Relaxed structures from a DFT study of these cases:
- (ethylcyclopentadienyl)(pyrrolyl)ruthenium adsorbed on a full inhibitor layer of (dimethylamino)trimethylsilane (bound by SiMe3(NMe2) → SiC5H14N* + ½ H2; 1.9 per nm²) on bare Ru(0001)
- the reaction Ru(EtCp)(NC4H4) → Ru(EtCp)* + NC4H4* (Ru(EtCp)(NC4H4) = (ethylcyclopentadienyl)(pyrrolyl)ruthenium) at a full inhibitor layer of (dimethylamino)trimethylsilane (bound by SiMe3(NMe2) → SiC5H14N* + ½ H2; 1.9 per nm²) on bare Ru(0001)
- the reaction Ru(EtCp)(NC4H4) → C11H12NRu* + H* (by C-H scission; Ru(EtCp)(NC4H4) = (ethylcyclopentadienyl)(pyrrolyl)ruthenium) at a full inhibitor layer of (dimethylamino)trimethylsilane (bound by SiMe3(NMe2) → SiC5H14N* + ½ H2; 1.9 per nm²) on bare Ru(0001)
- the reaction [C5H14NSi]* + Ru(EtCp)(NC4H4) → EtCp* + [C5H14NSi]Ru(NC4H4)* (Ru(EtCp)(NC4H4) = (ethylcyclopentadienyl)(pyrrolyl)ruthenium) at a full inhibitor layer of (dimethylamino)trimethylsilane (bound by SiMe3(NMe2) → SiC5H14N* + ½ H2; 1.9 per nm²) on bare Ru(0001)
- (ethylcyclopentadienyl)(pyrrolyl)ruthenium adsorbed on a full inhibitor layer of (dimethylamino)trimethylsilane (bound by SiMe3(NMe2) → SiC5H14N* + ½ H2; 1.9 per nm²), less one molecule per cell, on bare Ru(0001)
- the reaction Ru(EtCp)(NC4H4) → Ru(EtCp)* + NC4H4* (Ru(EtCp)(NC4H4) = (ethylcyclopentadienyl)(pyrrolyl)ruthenium) at a full inhibitor layer of (dimethylamino)trimethylsilane (bound by SiMe3(NMe2) → SiC5H14N* + ½ H2; 1.9 per nm²), less one molecule per cell, on bare Ru(0001)

They can include metastable forms and reference structures, such as a clean host or a free molecule. Learned potentials proposed many of the starting structures, and made any amorphous part.

A slab (C26H55N4Ru101Si3), relaxed in r2SCAN+rVV10 with the first 50 atoms held:
189
Lattice="13.485 0 0 -6.7425 11.6784 0 0 0 30" pbc="T T F"
Ru 0 1.557 6
Ru 2.697 1.557 6
Ru 5.394 1.557 6
Ru 8.091 1.557 6
Ru 10.788 1.557 6
Ru -1.349 3.893 6
Ru 1.348 3.893 6
Ru 4.045 3.893 6
Ru 6.742 3.893 6
Ru 9.439 3.893 6
Ru -2.697 6.229 6
Ru 0 6.229 6
Ru 2.697 6.229 6
Ru 5.394 6.229 6
Ru 8.091 6.229 6
Ru -4.046 8.564 6
Ru -1.349 8.564 6
Ru 1.348 8.564 6
Ru 4.045 8.564 6
Ru 6.742 8.564 6
Ru -5.394 10.9 6
Ru -2.697 10.9 6
Ru 0 10.9 6
Ru 2.697 10.9 6
Ru 5.394 10.9 6
Ru 1.348 0.779 8.126
Ru 4.045 0.779 8.126
Ru 6.742 0.779 8.126
Ru 9.439 0.779 8.126
Ru 12.136 0.779 8.126
Ru 0 3.114 8.126
Ru 2.697 3.114 8.126
Ru 5.394 3.114 8.126
Ru 8.091 3.114 8.126
Ru 10.788 3.114 8.126
Ru -1.349 5.45 8.126
Ru 1.348 5.45 8.126
Ru 4.045 5.45 8.126
Ru 6.742 5.45 8.126
Ru 9.439 5.45 8.126
Ru -2.697 7.786 8.126
Ru 0 7.786 8.126
Ru 2.697 7.786 8.126
Ru 5.394 7.786 8.126
Ru 8.091 7.786 8.126
Ru -4.046 10.121 8.126
Ru -1.349 10.121 8.126
Ru 1.348 10.121 8.126
Ru 4.045 10.121 8.126
Ru 6.742 10.121 8.126
Ru 0.003 1.569 10.246
Ru 2.698 1.565 10.24
Ru 4.05 3.902 10.248
Ru 0.004 6.22 10.25
Ru 8.08 6.228 10.249
Ru -4.058 8.556 10.25
Ru 4.035 8.566 10.247
Ru -5.395 10.915 10.25
Ru 5.398 1.563 10.252
Ru 8.088 1.562 10.25
Ru 10.783 1.554 10.25
Ru -1.336 3.892 10.256
Ru 1.343 3.888 10.262
Ru 6.739 3.903 10.255
Ru 9.442 3.893 10.251
Ru -2.694 6.222 10.254
Ru 2.696 6.227 10.261
Ru 5.399 6.226 10.262
Ru -1.341 8.562 10.25
Ru 1.347 8.572 10.262
Ru 6.737 8.562 10.254
Ru -2.683 10.894 10.253
Ru 0.01 10.89 10.251
Ru 2.689 10.889 10.259
Ru 5.384 10.898 10.254
Ru 1.336 0.743 12.317
Ru 4.058 0.796 12.279
Ru 6.732 0.82 12.279
Ru 9.457 0.794 12.29
Ru 12.097 0.759 12.271
Ru 2.726 3.122 12.307
Ru 5.394 3.093 12.288
Ru 8.096 3.087 12.29
Ru 10.762 3.124 12.292
Ru 9.477 5.434 12.276
Ru -1.365 5.458 12.29
Ru 1.371 5.466 12.298
Ru 4.014 5.46 12.294
Ru 0.003 7.748 12.31
Ru -2.683 7.761 12.282
Ru 2.703 7.757 12.293
Ru 5.364 7.801 12.31
Ru 8.127 7.793 12.333
Ru -4.044 10.125 12.276
Ru -1.372 10.138 12.335
Ru 4.056 10.131 12.29
Ru 6.731 10.131 12.289
Ru -0.013 3.098 12.398
Ru 6.76 5.444 12.39
Ru 1.347 10.136 12.406
C 1.125 0.177 14.367
C 8.544 7.92 14.432
C -1.722 10.377 14.433
H 0.232 7.312 14.54
H 4.905 7.91 14.459
H 11.257 3.165 14.647
H 2.945 3.37 14.561
H 6.977 11.252 14.618
H 9.127 0.428 14.685
N -0.116 2.962 14.686
H 7.802 3.509 14.675
N 6.859 5.407 14.674
H -3.972 7.477 14.712
N 1.299 10.283 14.714
H -4.738 11.305 14.742
H -1.87 11.429 14.724
H 7.365 0.62 14.808
H 11.834 1.491 14.811
H 4.745 5.47 14.815
H -4.931 8.962 14.785
H -2.613 9.823 14.769
H 5.45 3.849 14.856
H 1.044 4.728 14.901
H 8.913 4.885 14.851
H 2.388 8.478 14.946
H 3.372 9.95 14.908
H -0.707 4.967 14.951
C 8.214 0.009 15.138
C 12.025 2.526 15.115
C 7.928 4.501 15.138
H 3.576 1.874 15.25
C 5.585 4.882 15.201
Si 1.116 1.771 15.307
C 0.105 4.306 15.27
Si 7.174 7.079 15.325
C 5.559 8.015 15.347
C 2.432 9.519 15.274
C 2.777 2.615 15.351
C -0.224 7.807 15.416
Si -0.292 9.671 15.359
H -1.239 7.408 15.508
H 5.759 9.084 15.459
H 8.308 0.084 16.231
H 11.915 2.61 16.205
H 7.891 4.374 16.23
H 4.94 7.692 16.192
H 2.904 3.136 16.307
H 5.565 4.894 16.3
H 0.355 7.472 16.285
H 0.133 4.268 16.368
H 2.435 9.556 16.375
H 3.054 5.49 16.546
H 5.517 2.605 16.852
C 0.666 1.417 17.103
C 7.625 6.866 17.147
H -0.284 0.888 17.208
C -0.404 10.214 17.163
H 8.626 6.451 17.285
H -0.583 11.286 17.276
H 1.441 0.762 17.513
C 3.01 5.492 17.627
H 7.622 7.858 17.609
H -1.263 9.696 17.603
H 0.646 2.322 17.717
H 6.916 6.246 17.704
H 0.473 9.948 17.762
C 5.349 2.636 17.918
H 3.574 1.306 18.164
N 2.051 4.751 18.291
H 4.617 6.909 18.298
C 3.81 6.236 18.54
C 4.326 1.932 18.62
H 6.95 4.016 18.665
C 6.101 3.383 18.874
Ru 4.041 4.071 18.925
C 2.235 5.018 19.635
C 3.309 5.931 19.837
H 2.3 0.364 19.981
C 4.438 2.227 20.018
H 1.687 2.003 20.178
C 5.541 3.131 20.165
H 1.579 4.588 20.376
C 2.226 1.198 20.682
H 3.658 6.324 20.778
C 3.606 1.666 21.128
H 5.888 3.547 21.099
H 1.635 0.862 21.534
H 4.146 0.827 21.582
H 3.513 2.424 21.911

A slab (C26H55N4Ru101Si3), relaxed in r2SCAN+rVV10 with the first 50 atoms held:
189
Lattice="13.485 0 0 -6.7425 11.6784 0 0 0 30" pbc="T T F"
Ru 0 1.557 6
Ru 2.697 1.557 6
Ru 5.394 1.557 6
Ru 8.091 1.557 6
Ru 10.788 1.557 6
Ru -1.349 3.893 6
Ru 1.348 3.893 6
Ru 4.045 3.893 6
Ru 6.742 3.893 6
Ru 9.439 3.893 6
Ru -2.697 6.229 6
Ru 0 6.229 6
Ru 2.697 6.229 6
Ru 5.394 6.229 6
Ru 8.091 6.229 6
Ru -4.046 8.564 6
Ru -1.349 8.564 6
Ru 1.348 8.564 6
Ru 4.045 8.564 6
Ru 6.742 8.564 6
Ru -5.394 10.9 6
Ru -2.697 10.9 6
Ru 0 10.9 6
Ru 2.697 10.9 6
Ru 5.394 10.9 6
Ru 1.348 0.779 8.126
Ru 4.045 0.779 8.126
Ru 6.742 0.779 8.126
Ru 9.439 0.779 8.126
Ru 12.136 0.779 8.126
Ru 0 3.114 8.126
Ru 2.697 3.114 8.126
Ru 5.394 3.114 8.126
Ru 8.091 3.114 8.126
Ru 10.788 3.114 8.126
Ru -1.349 5.45 8.126
Ru 1.348 5.45 8.126
Ru 4.045 5.45 8.126
Ru 6.742 5.45 8.126
Ru 9.439 5.45 8.126
Ru -2.697 7.786 8.126
Ru 0 7.786 8.126
Ru 2.697 7.786 8.126
Ru 5.394 7.786 8.126
Ru 8.091 7.786 8.126
Ru -4.046 10.121 8.126
Ru -1.349 10.121 8.126
Ru 1.348 10.121 8.126
Ru 4.045 10.121 8.126
Ru 6.742 10.121 8.126
Ru 0.006 1.567 10.248
Ru 2.694 1.567 10.239
Ru 5.397 1.57 10.249
Ru 8.095 1.559 10.246
Ru 10.78 1.562 10.249
Ru 4.045 3.897 10.247
Ru 9.439 3.893 10.234
Ru -4.045 8.578 10.244
Ru -1.34 8.563 10.241
Ru 5.386 10.895 10.247
Ru -1.339 3.887 10.255
Ru 1.347 3.886 10.257
Ru 6.749 3.899 10.255
Ru -2.7 6.212 10.258
Ru -0.004 6.231 10.25
Ru 2.696 6.229 10.253
Ru 5.401 6.226 10.258
Ru 8.086 6.218 10.253
Ru 1.341 8.571 10.261
Ru 4.046 8.568 10.253
Ru 6.734 8.562 10.258
Ru -5.383 10.906 10.252
Ru -2.698 10.888 10.252
Ru 0.006 10.89 10.251
Ru 2.689 10.895 10.256
Ru 1.307 0.753 12.332
Ru 4.038 0.774 12.298
Ru 6.726 0.807 12.299
Ru 9.445 0.814 12.292
Ru 12.12 0.758 12.294
Ru 2.723 3.123 12.29
Ru 5.368 3.138 12.287
Ru 8.122 3.105 12.293
Ru 10.759 3.125 12.289
Ru 4.013 5.447 12.289
Ru -1.324 5.46 12.292
Ru 1.352 5.476 12.295
Ru 9.441 5.495 12.344
Ru -2.673 7.778 12.298
Ru -0.008 7.764 12.294
Ru 2.708 7.769 12.293
Ru 5.358 7.803 12.299
Ru 8.118 7.797 12.295
Ru -4.036 10.12 12.298
Ru 4.039 10.093 12.289
Ru 6.748 10.131 12.319
Ru -1.351 10.175 12.339
Ru 0.018 3.137 12.399
Ru 6.72 5.427 12.402
Ru 1.376 10.102 12.412
C 0.033 0.193 14.016
C -1.183 11.541 14.029
H 12.385 0.445 14.148
C 9.261 6.778 14.075
H 6.332 0.727 14.157
H 8.536 7.678 14.174
H 6.829 10.84 14.448
H 4.64 0.318 14.458
H -3.294 7.197 14.511
N 0.103 3.072 14.701
N 6.692 5.509 14.719
H 4.863 6.562 14.728
H 2.03 3.957 14.848
H -1.546 4.376 14.81
H 6.299 7.598 14.801
N 1.315 10.145 14.751
H 8.622 0.516 14.883
H 11.513 2.662 14.892
H 6.612 3.402 14.942
H 5.038 4.215 14.905
H 0.677 5.093 14.889
H 1.252 8.032 14.925
H 3.221 11.04 14.851
H 3.088 1.896 15.019
H 9.136 3.312 14.968
H -1.098 8.017 14.955
H 2.868 8.745 15.02
C -1.239 3.406 15.22
C 1.019 4.106 15.233
C 5.866 6.657 15.158
C 2.213 11.215 15.242
Si 0.63 1.425 15.282
C 6.068 4.288 15.274
Si 8.395 5.693 15.32
C 1.821 8.877 15.316
Si -0.403 10.411 15.285
C 2.437 1.401 15.744
C -1.237 8.796 15.71
H 2.749 0.352 15.803
C 9.077 4.026 15.794
H -2.313 8.984 15.791
H 2.711 6.421 15.946
H 10.083 4.171 16.194
H -1.235 3.46 16.317
H 1.024 4.097 16.33
H 5.776 6.69 16.25
H 2.255 11.226 16.34
H 6.043 4.321 16.375
H 1.757 8.885 16.415
H 8.472 3.599 16.599
H 2.568 1.848 16.734
H -0.881 8.432 16.68
H 6.783 0.682 16.823
H 12.142 0.946 16.768
H 3.412 3.992 16.843
H 8.018 7.674 16.83
C -0.266 1.078 16.897
C 3.136 6.206 16.916
C -0.358 11.348 16.922
C 8.336 6.636 16.951
H 0.133 0.149 17.316
H -0.574 5.926 17.317
H -1.386 11.435 17.29
C 3.521 4.916 17.389
H 9.345 6.648 17.377
H -0.102 1.874 17.63
H 7.679 6.163 17.687
H 0.219 10.827 17.693
C 3.438 7.149 17.947
H 3.277 8.215 17.906
H 4.508 2.3 18.142
C -0.145 5.748 18.293
N 0.19 4.466 18.693
C 4.064 5.044 18.707
Ru 1.979 5.726 18.681
C 3.998 6.432 19.049
H 3.112 2.492 19.207
C 4.201 2.559 19.158
C 0.114 6.693 19.327
H -0.068 7.755 19.292
H 5.763 4.011 19.426
C 4.672 3.957 19.535
H 4.625 1.809 19.827
C 0.678 4.59 19.982
H 4.327 6.863 19.984
C 0.647 5.945 20.416
H 0.978 3.716 20.539
H 4.465 4.157 20.59
H 0.951 6.324 21.379

A slab (C15H42N3Ru100Si3), relaxed in r2SCAN+rVV10 with the first 50 atoms held:
163
Lattice="13.485 0 0 -6.7425 11.6784 0 0 0 25" pbc="T T F"
Ru 0 1.557 6
Ru 2.697 1.557 6
Ru 5.394 1.557 6
Ru 8.091 1.557 6
Ru 10.788 1.557 6
Ru -1.349 3.893 6
Ru 1.348 3.893 6
Ru 4.045 3.893 6
Ru 6.742 3.893 6
Ru 9.439 3.893 6
Ru -2.697 6.229 6
Ru 0 6.229 6
Ru 2.697 6.229 6
Ru 5.394 6.229 6
Ru 8.091 6.229 6
Ru -4.046 8.564 6
Ru -1.349 8.564 6
Ru 1.348 8.564 6
Ru 4.045 8.564 6
Ru 6.742 8.564 6
Ru -5.394 10.9 6
Ru -2.697 10.9 6
Ru 0 10.9 6
Ru 2.697 10.9 6
Ru 5.394 10.9 6
Ru 1.348 0.779 8.126
Ru 4.045 0.779 8.126
Ru 6.742 0.779 8.126
Ru 9.439 0.779 8.126
Ru 12.136 0.779 8.126
Ru 0 3.114 8.126
Ru 2.697 3.114 8.126
Ru 5.394 3.114 8.126
Ru 8.091 3.114 8.126
Ru 10.788 3.114 8.126
Ru -1.349 5.45 8.126
Ru 1.348 5.45 8.126
Ru 4.045 5.45 8.126
Ru 6.742 5.45 8.126
Ru 9.439 5.45 8.126
Ru -2.697 7.786 8.126
Ru 0 7.786 8.126
Ru 2.697 7.786 8.126
Ru 5.394 7.786 8.126
Ru 8.091 7.786 8.126
Ru -4.046 10.121 8.126
Ru -1.349 10.121 8.126
Ru 1.348 10.121 8.126
Ru 4.045 10.121 8.126
Ru 6.742 10.121 8.126
Ru 0.006 1.569 10.249
Ru 2.695 1.566 10.237
Ru 5.398 1.568 10.249
Ru 8.095 1.56 10.247
Ru 4.045 3.897 10.246
Ru 9.439 3.894 10.234
Ru -0.006 6.23 10.249
Ru -4.047 8.577 10.245
Ru -1.341 8.562 10.24
Ru 5.387 10.897 10.247
Ru 10.781 1.561 10.251
Ru -1.339 3.888 10.257
Ru 1.347 3.887 10.257
Ru 6.749 3.899 10.256
Ru -2.703 6.211 10.259
Ru 2.696 6.229 10.251
Ru 5.4 6.226 10.257
Ru 8.084 6.217 10.256
Ru 1.341 8.57 10.26
Ru 4.046 8.57 10.251
Ru 6.735 8.563 10.258
Ru -5.382 10.907 10.251
Ru -2.697 10.887 10.253
Ru 0.006 10.889 10.252
Ru 2.689 10.895 10.256
Ru 1.307 0.754 12.332
Ru 4.037 0.773 12.295
Ru 6.726 0.804 12.301
Ru 9.446 0.814 12.292
Ru 12.123 0.762 12.297
Ru 2.723 3.122 12.288
Ru 5.367 3.132 12.286
Ru 8.122 3.106 12.294
Ru 10.759 3.126 12.291
Ru 4.009 5.445 12.284
Ru -1.327 5.461 12.294
Ru 1.349 5.476 12.293
Ru 9.435 5.495 12.349
Ru -2.672 7.783 12.293
Ru -0.008 7.763 12.293
Ru 2.71 7.769 12.289
Ru 5.36 7.804 12.296
Ru 8.116 7.793 12.302
Ru -4.036 10.119 12.299
Ru 4.044 10.096 12.287
Ru 6.749 10.129 12.316
Ru -1.347 10.175 12.341
Ru 0.024 3.145 12.402
Ru 6.703 5.425 12.405
Ru 1.381 10.096 12.411
C 0.05 0.216 14.026
C -1.147 11.515 14.041
C 9.2 6.75 14.094
H 12.405 0.474 14.158
H 6.362 0.706 14.162
H 8.49 7.664 14.18
H 4.677 0.285 14.476
H -3.356 7.153 14.541
H 6.846 10.863 14.454
N 0.132 3.09 14.742
N 6.603 5.485 14.736
H 4.747 6.487 14.747
H -1.524 4.385 14.845
H 6.152 7.564 14.812
N 1.357 10.112 14.754
H 3.261 11.013 14.84
H 8.659 0.485 14.869
H 11.542 2.669 14.903
H 9.032 3.297 14.94
H 6.533 3.373 14.947
H 2.058 3.976 14.907
H 4.957 4.179 14.904
H 0.704 5.113 14.922
H -1.082 8.002 14.933
H 2.911 8.703 14.941
H 3.118 1.884 14.955
H 1.29 7.999 14.967
C -1.217 3.413 15.246
C 5.749 6.611 15.173
C 2.254 11.188 15.234
Si 0.671 1.44 15.287
C 1.042 4.129 15.272
C 5.984 4.255 15.279
Si 8.309 5.675 15.329
C 1.887 8.846 15.306
Si -0.359 10.382 15.293
C 2.486 1.42 15.716
C -1.217 8.776 15.694
H 2.79 0.371 15.798
C 8.999 4.004 15.776
H -2.291 8.983 15.754
H 10.019 4.149 16.137
H -1.232 3.458 16.344
H 5.665 6.647 16.267
H 2.301 11.207 16.331
H 1.04 4.128 16.373
H 5.955 4.28 16.38
H 1.907 8.872 16.407
H 8.423 3.568 16.597
H 2.665 1.901 16.682
H -0.888 8.396 16.666
H 6.834 0.651 16.819
H 12.2 0.946 16.793
H 7.921 7.65 16.838
C -0.204 1.054 16.91
C -0.308 11.319 16.926
C 8.262 6.619 16.958
H 0.183 0.101 17.285
H -1.334 11.409 17.297
H 9.281 6.657 17.356
H -0.018 1.805 17.683
H 7.636 6.137 17.714
H 0.271 10.803 17.697

A slab (C26H55N4Ru101Si3), relaxed in r2SCAN+rVV10 with the first 50 atoms held:
189
Lattice="13.485 0 0 -6.7425 11.6784 0 0 0 30" pbc="T T F"
Ru 0 1.557 6
Ru 2.697 1.557 6
Ru 5.394 1.557 6
Ru 8.091 1.557 6
Ru 10.788 1.557 6
Ru -1.349 3.893 6
Ru 1.348 3.893 6
Ru 4.045 3.893 6
Ru 6.742 3.893 6
Ru 9.439 3.893 6
Ru -2.697 6.229 6
Ru 0 6.229 6
Ru 2.697 6.229 6
Ru 5.394 6.229 6
Ru 8.091 6.229 6
Ru -4.046 8.564 6
Ru -1.349 8.564 6
Ru 1.348 8.564 6
Ru 4.045 8.564 6
Ru 6.742 8.564 6
Ru -5.394 10.9 6
Ru -2.697 10.9 6
Ru 0 10.9 6
Ru 2.697 10.9 6
Ru 5.394 10.9 6
Ru 1.348 0.779 8.126
Ru 4.045 0.779 8.126
Ru 6.742 0.779 8.126
Ru 9.439 0.779 8.126
Ru 12.136 0.779 8.126
Ru 0 3.114 8.126
Ru 2.697 3.114 8.126
Ru 5.394 3.114 8.126
Ru 8.091 3.114 8.126
Ru 10.788 3.114 8.126
Ru -1.349 5.45 8.126
Ru 1.348 5.45 8.126
Ru 4.045 5.45 8.126
Ru 6.742 5.45 8.126
Ru 9.439 5.45 8.126
Ru -2.697 7.786 8.126
Ru 0 7.786 8.126
Ru 2.697 7.786 8.126
Ru 5.394 7.786 8.126
Ru 8.091 7.786 8.126
Ru -4.046 10.121 8.126
Ru -1.349 10.121 8.126
Ru 1.348 10.121 8.126
Ru 4.045 10.121 8.126
Ru 6.742 10.121 8.126
Ru -0.004 1.565 10.248
Ru 5.404 1.556 10.233
Ru 10.785 1.559 10.245
Ru 1.343 3.889 10.248
Ru 4.054 3.889 10.245
Ru 6.741 3.887 10.25
Ru -2.69 6.22 10.246
Ru -0.002 6.22 10.25
Ru 2.686 6.234 10.226
Ru -4.057 8.57 10.244
Ru -1.337 8.569 10.249
Ru 4.048 8.557 10.249
Ru 2.701 1.559 10.256
Ru 8.088 1.556 10.252
Ru -1.337 3.891 10.252
Ru 9.429 3.899 10.283
Ru 5.413 6.23 10.266
Ru 8.084 6.241 10.255
Ru 1.348 8.569 10.254
Ru 6.739 8.563 10.258
Ru -5.394 10.896 10.254
Ru -2.687 10.889 10.256
Ru 0.008 10.889 10.26
Ru 2.698 10.895 10.253
Ru 5.395 10.912 10.258
Ru 12.173 0.727 12.326
Ru 1.404 0.801 12.272
Ru 4.041 0.798 12.289
Ru 6.736 0.783 12.275
Ru 9.446 0.765 12.272
Ru 2.707 3.103 12.286
Ru 5.337 3.145 12.334
Ru 10.797 3.102 12.296
Ru -1.307 5.469 12.269
Ru 1.349 5.453 12.268
Ru 4.059 5.454 12.288
Ru 9.429 5.486 12.297
Ru 0.016 7.749 12.294
Ru -2.699 7.768 12.293
Ru 2.713 7.758 12.274
Ru 5.397 7.769 12.322
Ru -1.336 10.144 12.338
Ru 4.061 10.086 12.273
Ru 6.724 10.125 12.314
Ru -4.054 10.169 12.302
Ru -0.002 3.113 12.406
Ru 8.098 3.114 12.358
Ru 6.677 5.43 12.374
Ru 8.148 7.789 12.367
Ru 1.393 10.111 12.383
C -4.128 7.254 14.101
H 7.063 2.532 14.155
H -3.025 7.561 14.219
C 12.776 0.029 14.276
H 10.952 2.555 14.256
H -2.167 4.361 14.329
H 6.873 10.963 14.308
H 9.352 6.166 14.388
H 9.465 0.211 14.549
H 0.479 7.295 14.496
C -1.396 10.341 14.461
C 7.782 3.252 14.605
Ru 5.277 5.037 14.558
H -4.352 10.545 14.601
N -0.505 3.079 14.651
C -1.935 3.365 14.746
H 2.411 5.832 14.683
N 1.579 10.123 14.677
H 3.072 3.202 14.79
H 2.58 8.259 14.794
H 3.644 9.666 14.784
H -2.278 9.778 14.774
H 5.184 11.209 14.76
H -1.569 11.382 14.771
H 7.733 0.46 14.903
H -0.107 5.116 14.937
N 7.245 4.496 14.969
C 1.85 11.496 15.106
H 6.289 8.88 15.183
C 2.686 9.284 15.161
H 2.312 1.241 15.279
C 3.549 4.008 15.332
C 3.209 5.394 15.264
Si -0.197 1.435 15.387
H 1.228 4.048 15.364
C 0.156 4.162 15.4
H 6.375 7.152 15.41
C 0.031 7.735 15.406
Si -0.007 9.596 15.381
H -0.979 7.332 15.479
H 9.302 1.977 15.599
C 8.733 2.886 15.582
Si 8.635 8.202 15.571
C -4.484 10.039 15.572
H 11.199 3.378 15.78
C 6.781 8.1 15.771
H 5.014 1.783 15.947
C 1.552 1.442 16.037
H -5.367 10.499 16.02
C 7.903 4.899 16.068
C 4.093 6.094 16.134
H -3.626 10.304 16.192
H 2.083 11.542 16.18
C 4.627 3.837 16.262
H -2.781 6.215 16.268
H 4.129 7.162 16.279
H 0.614 7.358 16.253
H 2.726 9.275 16.262
H 1.776 2.395 16.517
C 8.827 3.932 16.484
H -0.174 4.179 16.45
H 7.707 5.848 16.535
H 11.141 1.186 16.685
C 5.216 2.541 16.712
H 1.637 0.674 16.806
H 6.303 2.638 16.785
C 4.939 5.146 16.759
H 6.502 8.227 16.823
C 12.198 1.325 16.922
N -4.156 7.587 17.058
C -2.965 6.785 17.181
C -0.041 10.164 17.177
H 9.48 4.007 17.34
H -0.094 11.252 17.264
H -2.07 7.391 17.399
H 12.518 0.447 17.492
H 5.727 5.377 17.459
H -1.199 2.191 17.584
H -0.948 9.76 17.639
H 0.807 9.814 17.772
H 3.571 1.976 18.023
H -3.065 6.064 18.004
C 4.654 2.093 18.064
H 8.174 8.946 18.175
C -4.414 8.332 18.273
H 5.087 1.136 18.364
H -3.581 9.005 18.538
H 4.884 2.825 18.841
H 8.919 7.654 19.124

A slab (C15H42N3Ru100Si3), relaxed in r2SCAN+rVV10 with the first 50 atoms held:
163
Lattice="13.485 0 0 -6.7425 11.6784 0 0 0 25" pbc="T T F"
Ru 0 1.557 6
Ru 2.697 1.557 6
Ru 5.394 1.557 6
Ru 8.091 1.557 6
Ru 10.788 1.557 6
Ru -1.349 3.893 6
Ru 1.348 3.893 6
Ru 4.045 3.893 6
Ru 6.742 3.893 6
Ru 9.439 3.893 6
Ru -2.697 6.229 6
Ru 0 6.229 6
Ru 2.697 6.229 6
Ru 5.394 6.229 6
Ru 8.091 6.229 6
Ru -4.046 8.564 6
Ru -1.349 8.564 6
Ru 1.348 8.564 6
Ru 4.045 8.564 6
Ru 6.742 8.564 6
Ru -5.394 10.9 6
Ru -2.697 10.9 6
Ru 0 10.9 6
Ru 2.697 10.9 6
Ru 5.394 10.9 6
Ru 1.348 0.779 8.126
Ru 4.045 0.779 8.126
Ru 6.742 0.779 8.126
Ru 9.439 0.779 8.126
Ru 12.136 0.779 8.126
Ru 0 3.114 8.126
Ru 2.697 3.114 8.126
Ru 5.394 3.114 8.126
Ru 8.091 3.114 8.126
Ru 10.788 3.114 8.126
Ru -1.349 5.45 8.126
Ru 1.348 5.45 8.126
Ru 4.045 5.45 8.126
Ru 6.742 5.45 8.126
Ru 9.439 5.45 8.126
Ru -2.697 7.786 8.126
Ru 0 7.786 8.126
Ru 2.697 7.786 8.126
Ru 5.394 7.786 8.126
Ru 8.091 7.786 8.126
Ru -4.046 10.121 8.126
Ru -1.349 10.121 8.126
Ru 1.348 10.121 8.126
Ru 4.045 10.121 8.126
Ru 6.742 10.121 8.126
Ru -0.008 1.569 10.241
Ru 1.349 3.897 10.246
Ru 9.439 3.886 10.246
Ru -2.69 6.229 10.249
Ru 1.351 8.555 10.238
Ru 4.044 8.56 10.245
Ru 6.736 8.562 10.231
Ru -5.378 10.893 10.212
Ru 0.008 10.894 10.224
Ru 2.701 10.9 10.244
Ru 5.39 10.9 10.242
Ru 2.705 1.558 10.258
Ru 5.388 1.561 10.269
Ru 8.102 1.556 10.275
Ru 10.781 1.56 10.26
Ru -1.35 3.897 10.253
Ru 4.049 3.893 10.251
Ru 6.743 3.903 10.266
Ru -0.001 6.228 10.254
Ru 2.696 6.227 10.251
Ru 5.403 6.229 10.257
Ru 8.077 6.231 10.252
Ru -4.053 8.574 10.25
Ru -1.347 8.567 10.268
Ru -2.688 10.901 10.286
Ru 1.319 0.776 12.272
Ru 6.749 0.778 12.312
Ru 12.132 0.808 12.276
Ru -0.019 3.138 12.292
Ru 2.693 3.145 12.299
Ru 5.398 3.117 12.286
Ru 8.1 3.108 12.291
Ru 10.81 3.123 12.298
Ru -1.316 5.439 12.304
Ru 1.349 5.462 12.306
Ru 4.032 5.457 12.288
Ru 9.462 5.458 12.301
Ru 8.127 7.743 12.332
Ru -2.7 7.807 12.306
Ru 0.011 7.752 12.3
Ru 2.7 7.773 12.293
Ru 5.379 7.805 12.282
Ru -1.311 10.106 12.332
Ru 1.354 10.116 12.317
Ru 4.067 10.077 12.272
Ru 6.754 10.108 12.297
Ru 4.03 0.821 12.402
Ru 9.495 0.751 12.399
Ru 6.709 5.443 12.41
Ru -4.08 10.156 12.351
C 0.336 10.919 14.015
C -5.281 10.975 13.991
H 1.014 0.381 14.072
C 9.164 6.955 14.061
H 6.841 0.364 14.168
H 9.524 5.859 14.183
H 7.322 10.381 14.344
H -0.552 10.378 14.419
H -3.455 7.518 14.473
H 3.417 3.092 14.581
H 1.872 2.219 14.654
H 6.739 3.391 14.715
N 6.722 5.488 14.749
H 4.599 10.789 14.735
N 9.67 0.429 14.754
H 11.741 0.842 14.801
H 3.25 8.855 14.785
N 3.622 1.01 14.878
H 8.327 4.133 14.913
H 4.764 4.741 14.922
H 4.865 6.502 14.944
H 6.031 8.621 14.938
H 10.008 2.497 14.953
C 2.878 2.268 15.078
H -2.335 9.472 15.107
C 11.042 0.071 15.163
H 8.326 1.988 15.169
C 7.28 4.207 15.208
Si 1.737 10.82 15.249
H 5.463 1.938 15.28
C 5.351 5.589 15.289
Si 7.779 6.849 15.312
C 9.359 1.725 15.382
Si -4.083 11.25 15.384
H 5.424 0.207 15.635
H 1.755 8.408 15.587
C 2.544 9.167 15.561
C 4.851 1.125 15.677
C 6.691 8.299 15.749
C -2.981 9.843 15.906
H 7.31 9.15 16.041
H 2.796 2.525 16.144
H -3.621 9.012 16.215
H 11.128 0.02 16.26
H 7.199 4.092 16.298
H 5.354 5.562 16.389
H 9.512 1.692 16.469
H 3.052 9.168 16.531
H 6.083 8.031 16.619
H 0.935 0.814 16.718
H 4.62 1.347 16.73
H -2.375 10.118 16.774
C 1.705 0.069 16.931
H 9.267 5.543 16.872
H 7.31 0.585 16.983
C 8.529 6.341 16.966
C 1.086 11.304 16.954
H 0.382 10.534 17.284
H 9.037 7.203 17.408
H -5.535 10.877 17.366
H 2.364 0.478 17.703
H 7.767 6.021 17.683
H 1.893 11.337 17.693
